Relaxed crystal structures

Na6Zn(SO4)4·2H2O (P-1), relaxed in r2SCAN+rVV10:
{"group": "P-1", "cell": {"a": 5.975, "b": 6.689, "c": 10.029, "alpha": 109.23, "beta": 92.92, "gamma": 104.77}, "sites": [["Na", "2i", 0.0456, 0.4576, 0.6706], ["Na", "2i", 0.3913, 0.2004, 0.4625], ["Na", "2i", 0.4455, 0.8147, 0.1043], ["Zn", "1a", 0, 0, 0], ["H", "2i", 0.0108, 0.2507, 0.867], ["H", "2i", 0.0804, 0.3917, 0.0344], ["S", "2i", 0.1201, 0.9398, 0.6737], ["S", "2i", 0.4476, 0.4079, 0.199], ["O", "2i", 0.0176, 0.2798, 0.4262], ["O", "2i", 0.0196, 0.9024, 0.316], ["O", "2i", 0.0371, 0.7327, 0.0385], ["O", "2i", 0.1706, 0.9247, 0.8176], ["O", "2i", 0.2652, 0.5228, 0.1969], ["O", "2i", 0.3406, 0.1644, 0.1195], ["O", "2i", 0.348, 0.0163, 0.6282], ["O", "2i", 0.3599, 0.5096, 0.8729], ["O", "2i", 0.4612, 0.5542, 0.6526]]}

Li2SO4·H2O (P21), relaxed in r2SCAN:
{"group": "P2_1", "cell": {"a": 5.457, "b": 4.823, "c": 8.135, "beta": 107.05}, "sites": [["Li", "2a", 0.0594, -0.0062, 0.3953], ["Li", "2a", 0.1958, 0.5038, 0.0066], ["H", "2a", 0.4712, 0.8824, 0.3152], ["H", "2a", 0.4922, 0.6257, 0.549], ["S", "2a", 0.2087, 0.0063, 0.7918], ["O", "2a", 0.0649, 0.1182, 0.6209], ["O", "2a", 0.1023, 0.1275, 0.924], ["O", "2a", 0.1758, 0.7009, 0.7899], ["O", "2a", 0.4135, 0.9561, 0.4088], ["O", "2a", 0.481, 0.0807, 0.829]]}

Na2Cd(SO4)2·2H2O (P21/c), relaxed in r2SCAN+rVV10:
{"group": "P2_1/c", "cell": {"a": 5.837, "b": 12.835, "c": 5.529, "beta": 106.64}, "sites": [["Na", "4e", 0.4188, 0.1166, 0.7351], ["Cd", "2a", 0, 0, 0], ["H", "4e", 0.0942, 0.2134, 0.9877], ["H", "4e", 0.3231, 0.164, 0.1754], ["S", "4e", 0.2403, 0.618, 0.084], ["O", "4e", 0.0019, 0.6651, 0.0249], ["O", "4e", 0.1972, 0.151, 0.0161], ["O", "4e", 0.2495, 0.539, 0.8882], ["O", "4e", 0.2971, 0.5628, 0.3324], ["O", "4e", 0.4284, 0.6964, 0.0914]]}

ZnSO4·H2O (C2/c), relaxed in r2SCAN+rVV10:
{"group": "C2/c", "cell": {"a": 6.814, "b": 7.642, "c": 7.446, "beta": 116.62}, "sites": [["Zn", "4c", 0.25, 0.25, 0], ["H", "8f", 0.0874, 0.0394, 0.7047], ["S", "4e", 0, 0.4076, 0.25], ["O", "4e", 0, 0.8852, 0.25], ["O", "8f", 0.0146, 0.2982, 0.0941], ["O", "8f", 0.1985, 0.4785, 0.8406]]}

CdS2O3·2H2O (P21/c), relaxed in r2SCAN+rVV10:
{"group": "P2_1/c", "cell": {"a": 5.598, "b": 7.082, "c": 14.014, "beta": 101.51}, "sites": [["Cd", "4e", 0.1286, 0.172, 0.181], ["H", "4e", 0.2472, 0.1649, 0.9818], ["H", "4e", 0.2221, 0.627, 0.4943], ["H", "4e", 0.326, 0.139, 0.5335], ["H", "4e", 0.3826, 0.6398, 0.4164], ["S", "4e", -0.008, 0.5298, 0.1669], ["S", "4e", 0.3039, 0.6818, 0.1601], ["O", "4e", 0.2146, 0.6312, 0.6214], ["O", "4e", 0.2274, 0.5894, 0.4274], ["O", "4e", 0.2979, 0.2274, 0.0444], ["O", "4e", 0.4256, 0.5844, 0.092], ["O", "4e", 0.4516, 0.6998, 0.2589]]}

CsLiSO3·2H2O (Cm), relaxed in r2SCAN+rVV10:
{"group": "Cm", "cell": {"a": 11.783, "b": 5.618, "c": 4.716, "beta": 108.7}, "sites": [["Cs", "2a", 0, 0, 0], ["Li", "2a", 0.3209, 0, 0.3821], ["H", "2a", 0.5413, 0, 0.4621], ["H", "2a", 0.5409, 0, 0.8001], ["H", "4b", 0.2329, 0.1356, 0.7803], ["S", "2a", 0.7416, 0, 0.2867], ["O", "2a", 0.2198, 0, 0.642], ["O", "2a", 0.4893, 0, 0.5894], ["O", "2a", 0.6041, 0, 0.182], ["O", "4b", 0.2758, 0.283, 0.1346]]}

CsLiSO3·2H2O (Cm), relaxed in r2SCAN:
{"group": "Cm", "cell": {"a": 11.914, "b": 5.655, "c": 4.766, "beta": 108.64}, "sites": [["Cs", "2a", 0, 0, 0], ["Li", "2a", 0.3217, 0, 0.3787], ["H", "2a", 0.5413, 0, 0.4509], ["H", "2a", 0.5418, 0, 0.7853], ["H", "4b", 0.2364, 0.1347, 0.7814], ["S", "2a", 0.7405, 0, 0.2801], ["O", "2a", 0.2247, 0, 0.6452], ["O", "2a", 0.4903, 0, 0.5777], ["O", "2a", 0.6045, 0, 0.1684], ["O", "4b", 0.2765, 0.284, 0.1339]]}

MgSO4·H2O (C2/c), relaxed in r2SCAN+rVV10:
{"group": "C2/c", "cell": {"a": 6.771, "b": 7.714, "c": 7.461, "beta": 116.52}, "sites": [["Mg", "4c", 0.25, 0.25, 0], ["H", "8f", 0.0871, 0.0422, 0.7048], ["S", "4e", 0, 0.4092, 0.25], ["O", "4e", 0, 0.8822, 0.25], ["O", "8f", 0.0231, 0.3008, 0.099], ["O", "8f", 0.1984, 0.478, 0.8465]]}

HgSO4·H2O (Pna21), relaxed in r2SCAN+rVV10:
{"group": "Pna2_1", "cell": {"a": 7.815, "b": 8.919, "c": 5.389}, "sites": [["Hg", "4a", 0.1373, 0.2088, 0], ["H", "4a", 0.0315, 0.4878, 0.1488], ["H", "4a", 0.2017, 0.5112, 0.0028], ["S", "4a", 0.0931, 0.857, 1], ["O", "4a", 0.0773, 0.0748, 0.5018], ["O", "4a", 0.0919, 0.4587, 0.9976], ["O", "4a", 0.115, 0.7606, 0.2233], ["O", "4a", 0.1142, 0.7634, 0.7734], ["O", "4a", 0.2294, 0.9756, 1.002]]}

TiO(SO4)·H2O (P212121), relaxed in r2SCAN+rVV10:
{"group": "P2_12_12_1", "cell": {"a": 5.067, "b": 8.594, "c": 9.652}, "sites": [["Ti", "4a", 0.2471, 0.2139, 0.3774], ["H", "4a", 0.0642, 0.0758, 0.9408], ["H", "4a", 0.1205, 0.9264, 0.4631], ["S", "4a", 0.2308, 0.59, 0.3291], ["O", "4a", 0.0393, 0.144, 0.203], ["O", "4a", 0.0428, 0.7278, 0.0229], ["O", "4a", 0.0766, 0.3278, 0.742], ["O", "4a", 0.217, 0.3861, 0.9762], ["O", "4a", 0.2286, 0.022, 0.9189], ["O", "4a", 0.2536, 0.5789, 0.7918]]}

Na2S4O6·2H2O (C2), relaxed in r2SCAN+rVV10:
{"group": "C2", "cell": {"a": 14.086, "b": 6.271, "c": 5.431, "beta": 106.84}, "sites": [["Na", "4c", 0.2254, 0, 0.4742], ["H", "4c", 0.0769, 0.6388, 0.2629], ["H", "4c", 0.0963, 0.6548, 0.5588], ["S", "4c", 0.0227, 0.0775, 0.8402], ["S", "4c", 0.1349, 0.3191, 0.9143], ["O", "4c", 0.086, 0.5267, 0.8775], ["O", "4c", 0.1208, 0.701, 0.4174], ["O", "4c", 0.1828, 0.2679, 0.7168], ["O", "4c", 0.1972, 0.2828, 0.176]]}
